Relaxed structures: P-1 In4Sn3O12(001) on Pnma SrCaSi(001)

2 cells of In4Sn3O12(001) on 2 of SrCaSi(001), with [110] along [100]; the film is strained by +3.7% and +0.0% in the plane and −2.1% along its normal. The learned potential PET-MAD placed the film on the substrate, for up to three pairs of terminations. DFT then relaxed up to 6 Å on each side of the interface, with the rest of the substrate held and the rest of the film rigid, and the same atoms of each slab alone.

The interface (20 Ca, 32 In, 96 O, 20 Si, 24 Sn and 20 Sr atoms), relaxed in r2SCAN+rVV10:
212
Lattice="0 8.0662 0 -9.8219 0 0 0 0 60.48" pbc="T T F"
Sr -6.138 3.732 7.373
Sr -1.227 3.732 7.373
Si -8.595 1.974 8.187
Si -3.684 1.974 8.187
Ca -8.601 7.08 8.201
Ca -3.69 7.08 8.201
Ca -6.139 1.132 9.65
Ca -1.228 1.132 9.65
Si -6.144 6.144 9.805
Si -1.233 6.144 9.805
Sr -8.595 3.935 10.584
Sr -3.684 3.935 10.584
Sr -8.592 7.945 11.866
Sr -3.681 7.945 11.866
Si -6.139 2.153 12.539
Si -1.228 2.153 12.539
Ca -6.139 5.225 12.83
Ca -1.228 5.225 12.83
Ca -8.594 2.841 14.179
Ca -3.683 2.841 14.179
Si -8.594 5.913 14.47
Si -3.683 5.913 14.47
Sr -6.139 0.173 15.138
Sr -1.228 0.173 15.138
Sr -6.139 4.206 16.424
Sr -1.228 4.206 16.424
Si -8.594 1.88 17.091
Si -3.683 1.88 17.091
Ca -8.594 6.874 17.383
Ca -3.683 6.874 17.383
Ca -6.139 1.192 18.732
Ca -1.228 1.192 18.732
Si -6.139 6.186 19.023
Si -1.228 6.186 19.023
Sr -8.594 3.86 19.69
Sr -3.683 3.86 19.69
Sr -8.594 7.893 20.977
Sr -3.683 7.893 20.977
Si -6.139 2.153 21.644
Si -1.228 2.153 21.644
Ca -6.139 5.225 21.935
Ca -1.228 5.225 21.935
Ca -8.594 2.841 23.284
Ca -3.683 2.841 23.284
Si -8.594 5.913 23.576
Si -3.683 5.913 23.576
Sr -6.178 0.212 24.197
Sr -1.195 0.095 24.384
Sr -1.183 4.225 25.368
Sr -6.151 3.808 25.839
Si -8.636 1.886 26.099
Si -3.726 1.709 26.183
Ca -3.874 6.714 26.389
Ca -8.353 7.101 26.799
Si -1.31 6.355 27.558
Ca -1.176 1.196 27.82
Si -6.011 5.574 28.525
Sr -9.086 4.237 28.628
Ca -5.199 0.702 28.806
Sr -3.181 3.845 28.895
O -0.97 2.759 29.403
O -4.694 2.395 30.097
O -9.568 5.96 30.157
In -1.756 6.874 30.21
In -6.501 3.417 30.437
O -3.764 7.824 30.367
O -8.165 1.926 30.767
O -3.222 5.183 30.864
Sn -5.087 6.335 30.981
Sn -0.282 2.304 31.232
O -1.7 0.978 31.555
O -6.721 5.171 31.703
In -4.044 1.394 31.844
O -5.844 8.054 31.898
In -8.997 5.63 32.039
O -0.715 3.945 32.276
O -1.373 6.522 32.424
O -6.185 2.579 32.475
Sn -7.419 0.976 32.718
Sn -2.557 4.9 32.776
O -3.442 3.104 33.13
O -4.436 5.839 33.112
O -9.324 1.709 33.178
O -8.396 7.271 33.21
In -1.248 0.256 33.54
In -6.119 4.382 33.592
O -3.447 0.585 33.775
O -8.334 4.663 33.855
O -6.657 0.645 34.613
In -0.006 3.346 34.585
In -4.894 7.378 34.613
O -1.823 4.628 34.673
Sn -3.436 2.357 35.072
Sn -8.344 6.402 35.107
O -1.438 1.81 35.182
O -5.395 3.227 35.195
O -6.337 5.886 35.228
O -0.512 7.225 35.18
O -4.562 0.95 36.199
O -8.552 2.316 36.162
O -9.473 4.983 36.199
O -3.641 6.349 36.162
Sn -6.551 1.797 36.302
Sn -1.64 5.83 36.302
O -3.295 3.542 36.738
O -8.206 7.575 36.738
In -0.164 0.804 36.838
In -5.075 4.837 36.838
O -6.588 3.542 37.559
O -1.677 7.575 37.559
In -8.835 3.811 37.847
In -3.924 7.844 37.847
O -6.428 0.977 38.205
O -0.668 2.387 38.174
O -1.517 5.01 38.205
O -5.579 6.42 38.174
Sn -2.514 3.252 38.627
Sn -7.425 7.285 38.627
O -3.63 1.564 38.986
O -8.541 5.597 38.986
O -9.213 0.187 39.202
O -4.302 4.22 39.202
In -5.951 2.716 39.445
In -1.04 6.749 39.445
O -8.221 2.937 39.74
O -3.31 6.97 39.74
Sn -9.726 1.763 40.483
O -1.701 2.935 40.489
Sn -4.815 5.796 40.483
O -6.612 6.968 40.489
In -3.365 0.809 41.001
In -8.276 4.842 41.001
O -1.28 0.281 41.159
O -5.392 1.727 41.177
O -6.19 4.314 41.159
O -0.481 5.76 41.177
O -9.444 3.261 42.043
O -4.534 7.294 42.043
O -8.646 0.672 42.063
O -3.735 4.706 42.063
In -6.558 0.147 42.221
In -1.647 4.18 42.221
O -3.315 2.052 42.735
Sn -5.11 3.224 42.736
O -8.226 6.085 42.735
Sn -0.199 7.257 42.736
O -6.616 2.052 43.484
O -1.705 6.085 43.484
In -8.882 2.27 43.773
In -3.971 6.303 43.773
O -0.711 0.763 44.026
O -5.622 4.797 44.026
O -1.389 3.426 44.236
O -6.3 7.46 44.236
Sn -2.501 1.737 44.596
Sn -7.412 5.77 44.596
O -8.407 4.01 45.016
O -3.496 8.043 45.016
O -4.345 2.599 45.055
O -9.256 6.632 45.055
In -5.999 1.177 45.375
In -1.088 5.21 45.375
O -8.245 1.448 45.662
O -3.334 5.482 45.662
In -9.761 0.154 46.381
In -4.851 4.188 46.381
O -1.724 1.443 46.487
O -6.635 5.476 46.487
Sn -8.283 3.193 46.921
Sn -3.372 7.226 46.921
O -5.362 0.006 47.025
O -0.452 4.039 47.025
O -6.282 2.674 47.061
O -1.371 6.707 47.061
O -9.421 1.791 48.029
O -3.589 3.157 47.992
O -4.51 5.824 48.029
O -8.5 7.19 47.992
Sn -1.582 2.63 48.151
Sn -6.493 6.663 48.151
O -3.191 0.417 48.5
O -8.102 4.45 48.5
In -5.039 1.61 48.629
In -0.128 5.643 48.629
O -6.525 0.323 49.46
O -1.614 4.356 49.46
In -8.684 0.616 49.645
In -3.773 4.649 49.645
O -5.54 3.287 49.925
O -0.629 7.32 49.925
O -1.51 1.879 50.08
O -6.421 5.912 50.08
Sn -2.507 0.15 50.413
Sn -7.418 4.183 50.413
O -8.474 2.451 50.611
O -3.563 6.484 50.611
O -4.281 1.057 50.892
O -9.192 5.09 50.892
In -0.905 3.454 51.476
In -5.816 7.487 51.476
O -3.462 3.835 51.771
O -8.373 7.868 51.771
Sn -5.071 2.659 51.887
Sn -0.16 6.692 51.887
O -6.737 3.765 52.304
O -1.827 7.798 52.304
O -6.166 1.191 52.739
In -8.107 1.901 52.667
O -1.255 5.224 52.739
In -3.196 5.934 52.667
O -0.132 2.465 53.095
O -5.043 6.498 53.095

The strained slab of P-1 In4Sn3O12(001) alone (32 In, 96 O and 24 Sn atoms), relaxed in r2SCAN+rVV10:
152
Lattice="0 8.0662 0 -9.8219 0 0 0 0 36" pbc="T T F"
O -4.862 2.484 6.53
O -9.773 6.517 6.53
In -6.707 3.041 6.949
O -8.647 3.757 6.888
In -1.796 7.074 6.949
O -3.736 7.79 6.888
O -8.077 1.186 7.319
O -3.166 5.219 7.319
Sn -9.739 2.292 7.739
Sn -4.828 6.325 7.739
O -1.526 1.123 7.837
O -6.437 5.156 7.838
In -4.084 1.498 8.138
In -8.995 5.532 8.138
O -0.722 3.891 8.728
O -5.633 7.923 8.728
O -6.359 2.509 9.012
O -1.448 6.542 9.012
Sn -7.398 0.771 9.2
Sn -2.487 4.804 9.2
O -3.486 3.081 9.538
O -8.397 7.114 9.538
O -9.272 1.671 9.693
O -4.361 5.704 9.693
In -1.226 0.309 9.967
In -6.137 4.343 9.967
O -3.386 0.606 10.153
O -8.297 4.639 10.152
In -9.782 3.352 10.981
In -4.871 7.385 10.981
O -6.72 0.517 11.118
O -1.809 4.55 11.117
Sn -3.419 2.333 11.459
Sn -8.33 6.366 11.459
O -1.418 1.807 11.613
O -5.392 3.183 11.596
O -6.329 5.841 11.613
O -0.481 7.217 11.596
O -4.545 0.922 12.588
O -8.534 2.288 12.551
O -9.456 4.955 12.588
O -3.623 6.322 12.551
Sn -6.534 1.769 12.691
Sn -1.623 5.802 12.691
O -3.278 3.514 13.127
O -8.189 7.547 13.127
In -0.146 0.776 13.227
In -5.057 4.809 13.227
O -6.571 3.514 13.947
O -1.66 7.547 13.947
In -8.817 3.783 14.236
In -3.906 7.816 14.236
O -6.411 0.949 14.594
O -0.65 2.359 14.563
O -1.5 4.982 14.594
O -5.561 6.392 14.563
Sn -2.496 3.224 15.016
Sn -7.407 7.257 15.016
O -3.612 1.536 15.375
O -8.523 5.569 15.375
O -9.196 0.159 15.59
O -4.285 4.192 15.59
In -5.934 2.688 15.834
In -1.023 6.721 15.834
O -8.204 2.909 16.129
O -3.293 6.943 16.129
Sn -9.709 1.735 16.872
O -1.684 2.907 16.878
Sn -4.798 5.768 16.872
O -6.595 6.94 16.878
In -3.348 0.781 17.39
In -8.259 4.814 17.39
O -1.262 0.253 17.548
O -6.173 4.286 17.548
O -5.375 1.699 17.566
O -0.464 5.732 17.566
O -9.427 3.233 18.432
O -4.516 7.266 18.432
O -8.628 0.645 18.452
O -3.717 4.678 18.452
In -6.54 0.119 18.61
In -1.629 4.152 18.61
O -3.298 2.024 19.124
Sn -5.093 3.196 19.125
O -8.209 6.057 19.124
Sn -0.182 7.229 19.125
O -6.598 2.024 19.873
O -1.687 6.058 19.873
In -8.864 2.242 20.162
In -3.954 6.275 20.162
O -0.693 0.736 20.415
O -5.604 4.769 20.415
O -1.372 3.398 20.624
O -6.283 7.432 20.624
Sn -2.484 1.709 20.985
Sn -7.395 5.742 20.985
O -4.328 2.571 21.444
O -8.39 3.982 21.405
O -9.239 6.604 21.444
O -3.479 8.015 21.405
In -5.982 1.149 21.764
In -1.071 5.182 21.764
O -8.228 1.421 22.051
O -3.317 5.454 22.051
In -9.744 0.127 22.77
In -4.833 4.16 22.77
O -1.707 1.415 22.876
O -6.618 5.448 22.876
Sn -8.265 3.165 23.309
Sn -3.354 7.198 23.309
O -6.265 2.646 23.45
O -0.434 4.011 23.414
O -1.354 6.679 23.45
O -5.345 8.044 23.414
O -9.404 1.763 24.418
O -3.572 3.129 24.381
O -4.493 5.796 24.418
O -8.483 7.162 24.381
Sn -1.564 2.602 24.54
Sn -6.475 6.635 24.54
O -3.174 0.389 24.889
O -8.085 4.422 24.889
In -5.022 1.582 25.018
In -0.111 5.615 25.018
O -6.508 0.295 25.849
O -1.597 4.328 25.849
In -8.667 0.588 26.034
In -3.756 4.621 26.034
O -5.522 3.259 26.314
O -0.611 7.292 26.314
O -1.493 1.851 26.469
O -6.403 5.885 26.469
Sn -2.49 0.122 26.802
Sn -7.401 4.155 26.802
O -8.456 2.423 27
O -3.545 6.456 27
O -4.264 1.029 27.281
O -9.175 5.062 27.281
In -0.887 3.426 27.865
In -5.798 7.459 27.865
O -3.445 3.807 28.16
O -8.356 7.84 28.16
Sn -5.054 2.631 28.276
Sn -0.143 6.665 28.276
O -6.72 3.737 28.693
O -1.809 7.77 28.693
O -6.149 1.163 29.128
In -8.09 1.873 29.056
O -1.238 5.197 29.128
In -3.179 5.907 29.056
O -0.115 2.437 29.484
O -5.026 6.47 29.484

The interface (20 Ca, 32 In, 96 O, 20 Si, 24 Sn and 20 Sr atoms), relaxed in r2SCAN+rVV10:
212
Lattice="0 8.0662 0 -9.8219 0 0 0 0 60.48" pbc="T T F"
Sr -6.138 3.732 7.182
Sr -1.227 3.732 7.182
Si -8.595 1.974 7.996
Si -3.684 1.974 7.996
Ca -8.601 7.08 8.009
Ca -3.69 7.08 8.009
Ca -6.139 1.132 9.459
Ca -1.228 1.132 9.459
Si -6.144 6.144 9.614
Si -1.233 6.144 9.614
Sr -8.595 3.935 10.393
Sr -3.684 3.935 10.393
Sr -8.592 7.945 11.674
Sr -3.681 7.945 11.674
Si -6.139 2.153 12.347
Si -1.228 2.153 12.347
Ca -6.139 5.225 12.639
Ca -1.228 5.225 12.639
Ca -8.594 2.841 13.988
Ca -3.683 2.841 13.988
Si -8.594 5.913 14.279
Si -3.683 5.913 14.279
Sr -6.139 0.173 14.946
Sr -1.228 0.173 14.946
Sr -6.139 4.206 16.233
Sr -1.228 4.206 16.233
Si -8.594 1.88 16.9
Si -3.683 1.88 16.9
Ca -8.594 6.874 17.192
Ca -3.683 6.874 17.192
Ca -6.139 1.192 18.54
Ca -1.228 1.192 18.54
Si -6.139 6.186 18.832
Si -1.228 6.186 18.832
Sr -8.594 3.86 19.499
Sr -3.683 3.86 19.499
Sr -8.594 7.893 20.785
Sr -3.683 7.893 20.785
Si -6.139 2.153 21.453
Si -1.228 2.153 21.453
Ca -6.139 5.225 21.744
Ca -1.228 5.225 21.744
Ca -8.594 2.841 23.093
Ca -3.683 2.841 23.093
Si -8.594 5.913 23.384
Si -3.683 5.913 23.384
Sr -6.093 0.116 24.038
Sr -1.257 0.19 24.045
Sr -6.247 4.264 25.209
Sr -1.17 3.827 25.524
Si -3.672 1.703 25.784
Si -8.559 1.842 26.005
Ca -8.742 6.884 26.314
Ca -3.459 6.916 26.534
Ca -6.091 1.023 27.387
Si -6.181 6.141 27.738
Si -1.233 5.733 28.042
Sr -4.13 3.652 28.194
Ca -0.94 0.636 28.831
Sr -8.228 3.957 28.853
O -5.57 1.664 29.379
O -0.128 5.628 29.477
In -6.651 7.477 30.004
In -1.596 3.587 30.062
O -8.832 0.044 30.218
O -3.824 3.662 30.502
O -1.881 7.962 30.825
O -7.234 3.382 31.031
Sn -5.372 2.427 31.219
Sn -0.352 6.705 31.22
O -5.807 6.358 31.639
In -8.608 1.624 31.728
O -1.747 5.128 31.75
In -3.882 5.424 31.719
O -6.618 0.809 31.84
O -0.755 2.567 31.783
O -9.095 5.465 32.528
O -4.176 1.328 32.587
O -9.804 0.049 32.745
In -2.058 0.95 32.728
O -5.113 3.904 32.713
In -7.079 4.8 32.798
O -3.764 6.756 33.334
O -8.572 2.925 33.397
Sn -0.635 3.998 33.359
Sn -5.522 7.925 33.384
O -2.174 2.817 34.038
O -7.05 6.746 34.041
In -4.43 2.999 34.445
In -9.269 7.056 34.424
O -6.056 1.481 34.619
O -1.111 5.583 34.606
O -1.894 0.176 34.786
O -6.715 4.162 34.888
Sn -2.924 6.523 35.22
Sn -7.83 2.488 35.253
O -8.834 0.717 35.633
O -3.923 4.75 35.633
O -9.683 3.339 35.672
O -4.772 7.372 35.672
In -1.515 1.917 35.993
In -6.426 5.95 35.993
O -3.761 2.188 36.28
O -8.672 6.222 36.28
In -5.277 0.894 36.998
In -0.366 4.928 36.998
O -7.062 2.183 37.104
O -2.151 6.216 37.104
Sn -3.798 3.933 37.538
Sn -8.709 7.966 37.538
O -0.878 0.746 37.643
O -5.789 4.779 37.643
O -1.798 3.414 37.679
O -6.709 7.447 37.679
O -4.937 2.531 38.646
O -8.927 3.897 38.61
O -0.026 6.564 38.646
O -4.016 7.93 38.61
Sn -6.926 3.377 38.749
Sn -2.015 7.41 38.749
O -8.582 1.089 39.186
O -3.671 5.122 39.186
In -0.539 2.384 39.286
In -5.45 6.418 39.286
O -2.052 1.089 40.006
O -6.963 5.122 40.006
In -4.299 1.358 40.295
In -9.21 5.391 40.295
O -1.043 3.968 40.621
O -5.954 8.001 40.621
O -6.803 2.557 40.652
O -1.893 6.59 40.652
Sn -7.8 0.799 41.074
Sn -2.889 4.832 41.074
O -4.005 3.144 41.434
O -8.916 7.178 41.434
O -9.588 1.768 41.649
O -4.678 5.801 41.649
In -1.415 0.263 41.893
In -6.326 4.296 41.893
O -3.685 0.485 42.188
O -8.596 4.518 42.188
O -6.987 0.482 42.936
Sn -0.28 3.344 42.93
O -2.076 4.515 42.936
Sn -5.19 7.377 42.93
In -3.74 2.39 43.449
In -8.651 6.423 43.449
O -1.655 1.861 43.607
O -5.768 3.308 43.624
O -6.566 5.894 43.607
O -0.857 7.341 43.624
O -4.909 0.809 44.49
O -9.021 2.253 44.511
O -9.82 4.842 44.49
O -4.11 6.286 44.511
In -6.933 1.728 44.668
In -2.022 5.761 44.668
Sn -0.574 0.772 45.184
O -3.69 3.632 45.183
Sn -5.485 4.805 45.184
O -8.601 7.666 45.183
O -6.991 3.633 45.931
O -2.08 7.666 45.931
In -9.257 3.851 46.221
In -4.346 7.884 46.221
O -1.086 2.344 46.474
O -5.997 6.377 46.474
O -6.675 0.974 46.683
O -1.764 5.007 46.683
Sn -2.877 3.317 47.044
Sn -7.787 7.35 47.044
O -9.632 0.146 47.502
O -3.871 1.557 47.463
O -4.721 4.179 47.502
O -8.782 5.59 47.463
In -6.375 2.757 47.823
In -1.464 6.79 47.823
O -8.619 3.025 48.11
O -3.708 7.058 48.11
In -0.32 1.738 48.838
In -5.231 5.772 48.838
O -2.079 3.056 48.944
O -6.99 7.089 48.944
Sn -3.797 0.718 49.334
Sn -8.708 4.751 49.334
O -5.736 1.594 49.441
O -0.825 5.627 49.441
O -1.778 0.252 49.546
O -6.688 4.285 49.546
O -8.858 0.689 50.377
O -3.947 4.722 50.377
O -9.806 3.367 50.509
O -4.896 7.4 50.509
Sn -6.862 0.208 50.653
Sn -1.951 4.241 50.653
O -3.682 1.871 50.995
In -5.383 3.22 51.04
O -8.593 5.904 50.995
In -0.473 7.253 51.04
O -6.888 1.948 51.788
O -1.977 5.981 51.788
In -8.941 2.314 52.13
In -4.03 6.347 52.13
O -0.611 0.798 52.515
O -2.018 3.312 52.512
O -5.522 4.831 52.515
O -6.929 7.345 52.512
Sn -2.52 1.42 52.582
Sn -7.431 5.453 52.582
O -8.457 3.99 53.304
O -3.546 8.023 53.304

The strained slab of P-1 In4Sn3O12(001) alone (32 In, 96 O and 24 Sn atoms), relaxed in r2SCAN+rVV10:
152
Lattice="0 8.0662 0 -9.8219 0 0 0 0 38.4" pbc="T T F"
O -5.277 1.109 7.416
O -0.366 5.142 7.416
O -3.696 3.736 8.046
In -1.61 3.652 8.024
In -6.521 7.685 8.025
O -8.607 7.77 8.046
Sn -5.198 2.476 8.848
Sn -0.287 6.509 8.848
O -7.117 3.2 8.879
O -2.206 7.233 8.879
O -0.843 2.042 8.986
O -5.754 6.074 8.986
In -8.602 1.547 9.323
In -3.692 5.58 9.323
O -6.62 0.763 9.839
O -1.709 4.796 9.838
In -2.031 0.765 10.351
O -4.099 1.371 10.402
O -4.931 3.953 10.373
In -6.943 4.798 10.351
O -9.011 5.403 10.401
O -0.02 7.986 10.373
O -8.811 2.672 11.091
O -3.9 6.705 11.091
Sn -0.546 4.002 11.293
Sn -5.457 8.035 11.293
O -2.046 2.717 11.74
O -6.957 6.751 11.74
In -4.257 2.999 12.059
In -9.168 7.032 12.059
O -1.947 0.167 12.489
O -5.987 1.562 12.464
O -6.857 4.2 12.49
O -1.076 5.595 12.464
Sn -7.822 2.481 12.905
Sn -2.911 6.514 12.905
O -8.835 0.723 13.328
O -3.924 4.756 13.328
O -9.684 3.345 13.367
O -4.773 7.378 13.367
In -1.516 1.923 13.687
In -6.427 5.956 13.687
O -3.762 2.194 13.974
O -8.672 6.228 13.974
In -5.278 0.9 14.692
In -0.367 4.934 14.692
O -7.063 2.189 14.799
O -2.152 6.222 14.799
Sn -3.799 3.939 15.232
Sn -8.71 7.972 15.232
O -0.879 0.752 15.337
O -5.79 4.785 15.337
O -1.799 3.42 15.373
O -6.71 7.453 15.373
O -4.938 2.537 16.341
O -8.927 3.903 16.304
O -0.027 6.57 16.341
O -4.016 7.936 16.304
Sn -6.927 3.383 16.444
Sn -2.016 7.416 16.444
O -8.582 1.095 16.88
O -3.671 5.128 16.88
In -0.539 2.39 16.98
In -5.45 6.423 16.98
O -2.053 1.095 17.701
O -6.964 5.128 17.701
In -4.299 1.364 17.989
In -9.21 5.397 17.989
O -6.804 2.563 18.347
O -1.043 3.974 18.316
O -1.893 6.596 18.347
O -5.954 8.007 18.316
Sn -7.8 0.805 18.769
Sn -2.889 4.838 18.769
O -4.005 3.15 19.128
O -8.916 7.183 19.128
O -9.589 1.774 19.343
O -4.678 5.807 19.343
In -1.416 0.269 19.587
In -6.327 4.302 19.587
O -3.686 0.491 19.882
O -8.597 4.524 19.882
O -6.988 0.488 20.631
Sn -0.28 3.349 20.625
O -2.077 4.521 20.631
Sn -5.191 7.383 20.625
In -3.741 2.396 21.143
In -8.652 6.429 21.143
O -1.655 1.867 21.301
O -5.768 3.314 21.319
O -6.566 5.9 21.301
O -0.857 7.347 21.319
O -4.909 0.815 22.185
O -9.021 2.259 22.205
O -9.82 4.848 22.185
O -4.11 6.292 22.205
In -6.933 1.734 22.363
In -2.022 5.767 22.363
Sn -0.575 0.777 22.878
O -3.691 3.638 22.877
Sn -5.486 4.811 22.878
O -8.602 7.671 22.877
O -6.991 3.639 23.626
O -2.08 7.672 23.626
In -9.258 3.857 23.915
In -4.347 7.89 23.915
O -1.086 2.35 24.168
O -5.997 6.383 24.168
O -6.676 0.98 24.377
O -1.765 5.013 24.377
Sn -2.877 3.323 24.738
Sn -7.788 7.356 24.738
O -9.632 0.152 25.197
O -3.872 1.563 25.158
O -4.721 4.185 25.197
O -8.783 5.596 25.158
In -6.375 2.763 25.517
In -1.464 6.796 25.517
O -8.619 3.031 25.804
O -3.709 7.064 25.804
In -0.32 1.744 26.532
In -5.231 5.777 26.532
O -2.079 3.062 26.638
O -6.99 7.095 26.638
Sn -3.797 0.724 27.028
Sn -8.708 4.757 27.028
O -5.737 1.6 27.135
O -0.826 5.633 27.135
O -1.778 0.258 27.241
O -6.689 4.291 27.241
O -8.859 0.695 28.072
O -3.948 4.728 28.072
O -9.807 3.373 28.203
O -4.896 7.406 28.203
Sn -6.863 0.214 28.348
Sn -1.952 4.247 28.348
O -3.683 1.877 28.689
In -5.384 3.226 28.734
O -8.594 5.91 28.689
In -0.473 7.259 28.734
O -6.888 1.953 29.482
O -1.977 5.987 29.482
In -8.941 2.32 29.824
In -4.03 6.353 29.824
O -0.612 0.804 30.209
O -2.018 3.317 30.206
O -5.523 4.837 30.209
O -6.929 7.351 30.206
Sn -2.521 1.426 30.276
Sn -7.431 5.459 30.276
O -8.457 3.996 30.999
O -3.546 8.029 30.999

The interface (20 Ca, 32 In, 96 O, 20 Si, 24 Sn and 20 Sr atoms), relaxed in r2SCAN+rVV10:
212
Lattice="0 8.0662 0 -9.8219 0 0 0 0 60.48" pbc="T T F"
Sr -6.138 3.732 7.213
Sr -1.227 3.732 7.213
Si -8.595 1.974 8.026
Si -3.684 1.974 8.026
Ca -8.601 7.08 8.04
Ca -3.69 7.08 8.04
Ca -6.139 1.132 9.49
Ca -1.228 1.132 9.49
Si -6.144 6.144 9.644
Si -1.233 6.144 9.644
Sr -8.595 3.935 10.423
Sr -3.684 3.935 10.423
Sr -8.592 7.945 11.705
Sr -3.681 7.945 11.705
Si -6.139 2.153 12.378
Si -1.228 2.153 12.378
Ca -6.139 5.225 12.67
Ca -1.228 5.225 12.67
Ca -8.594 2.841 14.018
Ca -3.683 2.841 14.018
Si -8.594 5.913 14.31
Si -3.683 5.913 14.31
Sr -6.139 0.173 14.977
Sr -1.228 0.173 14.977
Sr -6.139 4.206 16.263
Sr -1.228 4.206 16.263
Si -8.594 1.88 16.931
Si -3.683 1.88 16.931
Ca -8.594 6.874 17.222
Ca -3.683 6.874 17.222
Ca -6.139 1.192 18.571
Ca -1.228 1.192 18.571
Si -6.139 6.186 18.862
Si -1.228 6.186 18.862
Sr -8.594 3.86 19.53
Sr -3.683 3.86 19.53
Sr -8.594 7.893 20.816
Sr -3.683 7.893 20.816
Si -6.139 2.153 21.483
Si -1.228 2.153 21.483
Ca -6.139 5.225 21.775
Ca -1.228 5.225 21.775
Ca -8.594 2.841 23.123
Ca -3.683 2.841 23.123
Si -8.594 5.913 23.415
Si -3.683 5.913 23.415
Sr -6.104 0.147 24.085
Sr -1.26 0.167 24.122
Sr -6.11 4.16 25.393
Sr -1.237 3.801 25.525
Si -3.834 1.78 25.832
Si -8.621 1.682 25.91
Ca -8.65 6.77 26.291
Ca -3.566 6.968 26.516
Ca -6.27 1.053 27.674
Si -1.334 5.676 27.896
Si -6.01 6.127 27.963
Sr -3.827 3.608 28.487
Ca -0.283 0.28 29.112
Sr -8.432 4.601 29.058
O -5.495 2.178 29.413
O -8.518 1.611 29.904
O -9.4 6.546 30.307
O -3.595 4.768 30.532
Sn -1.742 5.831 30.527
In -5.106 6.499 30.543
Sn -6.74 1.846 30.841
O -3.147 7.471 30.908
O -7.776 3.708 31.149
In -9.691 2.642 31.471
O -0.73 0.803 31.652
O -1.281 4.076 31.661
O -6.587 8.049 31.657
In -8.89 7.424 32.095
In -3.961 3.691 32.225
O -5.514 5.284 32.373
O -1.27 6.497 32.546
O -5.939 2.524 32.62
Sn -2.424 0.118 32.746
Sn -7.166 4.264 32.99
O -3.208 1.966 33.108
O -8.443 5.778 33.326
O -9.031 3.108 33.475
O -4.128 7.409 33.626
In -5.882 0.587 33.712
In -0.909 4.759 33.72
O -8.183 0.436 33.878
O -3.15 4.565 33.988
O -1.432 0.499 34.591
O -6.392 4.566 34.801
Sn -4.606 5.766 34.811
Sn -9.548 1.66 34.879
In -3.196 2.598 35.248
In -8.136 6.644 35.3
O -5.211 1.698 35.394
O -1.109 3.168 35.428
O -6.067 7.2 35.444
O -0.323 5.746 35.464
O -9.263 0.178 36.323
O -8.464 2.767 36.343
O -4.352 4.211 36.323
O -3.553 6.8 36.343
In -6.376 3.292 36.501
In -1.465 7.325 36.501
Sn -4.929 0.215 37.016
O -3.134 1.387 37.015
Sn -0.018 4.248 37.016
O -8.045 5.42 37.015
O -6.434 1.387 37.764
O -1.523 5.42 37.764
In -8.7 1.169 38.053
In -3.789 5.202 38.053
O -0.529 2.676 38.306
O -5.44 6.709 38.306
O -1.208 0.013 38.515
O -6.119 4.046 38.515
Sn -2.32 1.703 38.876
Sn -7.231 5.736 38.876
O -4.164 0.841 39.335
O -3.315 3.463 39.296
O -9.075 4.873 39.335
O -8.226 7.496 39.296
In -5.818 2.263 39.655
In -0.907 6.296 39.655
O -8.064 1.991 39.942
O -3.153 6.024 39.942
In -9.58 3.285 40.66
In -4.669 7.318 40.66
O -1.543 1.996 40.767
O -6.454 6.029 40.767
Sn -8.101 0.247 41.2
Sn -3.19 4.28 41.2
O -6.101 0.765 41.341
O -5.181 3.433 41.305
O -1.19 4.799 41.341
O -0.27 7.466 41.305
O -3.408 0.282 42.272
O -9.24 1.649 42.309
O -8.319 4.316 42.272
O -4.329 5.682 42.309
Sn -1.407 0.802 42.412
Sn -6.318 4.835 42.412
O -3.062 3.09 42.848
O -7.973 7.123 42.848
In -4.841 1.795 42.948
In -9.752 5.828 42.948
O -6.355 3.09 43.669
O -1.444 7.123 43.669
In -8.601 2.821 43.957
In -3.69 6.854 43.957
O -5.346 0.212 44.284
O -1.284 1.622 44.315
O -0.435 4.245 44.284
O -6.195 5.655 44.315
Sn -2.28 3.38 44.737
Sn -7.191 7.413 44.737
O -8.308 1.035 45.096
O -3.397 5.068 45.096
O -4.069 2.412 45.311
O -8.98 6.445 45.311
In -5.718 3.916 45.555
In -0.807 7.949 45.555
O -7.988 3.695 45.85
O -3.077 7.728 45.85
Sn -4.582 0.836 46.593
O -1.468 3.697 46.599
Sn -9.493 4.869 46.593
O -6.379 7.73 46.599
In -8.043 1.79 47.111
In -3.132 5.823 47.111
O -0.248 0.872 47.287
O -5.957 2.318 47.269
O -5.159 4.905 47.287
O -1.046 6.351 47.269
O -3.502 1.926 48.173
O -9.211 3.371 48.153
O -8.413 5.959 48.173
O -4.301 7.404 48.153
In -1.398 2.469 48.359
In -6.309 6.502 48.359
O -7.943 0.451 48.76
Sn -4.886 3.421 48.838
O -3.032 4.484 48.76
Sn -9.797 7.454 48.838
O -1.438 0.577 49.662
O -6.349 4.61 49.662
In -3.618 0.398 49.814
In -8.529 4.431 49.814
O -5.381 1.76 50.082
O -0.47 5.793 50.082
O -1.258 3.116 50.429
O -6.169 7.149 50.429
Sn -7.218 0.784 50.633
Sn -2.307 4.817 50.633
O -8.231 2.575 50.758
O -3.32 6.608 50.758
O -4.132 3.987 51.088
O -9.043 8.02 51.088
In -0.738 1.5 51.704
In -5.649 5.533 51.704
O -3.249 1.05 51.947
O -8.16 5.083 51.947
In -4.845 2.335 52.194
In -9.756 6.368 52.194
O -6.697 1.318 52.546
O -1.786 5.351 52.546
Sn -7.875 3.097 52.706
Sn -2.963 7.13 52.706
O -6.053 3.858 53.044
O -1.142 7.891 53.044
O -9.625 2.538 53.277
O -4.714 6.571 53.277
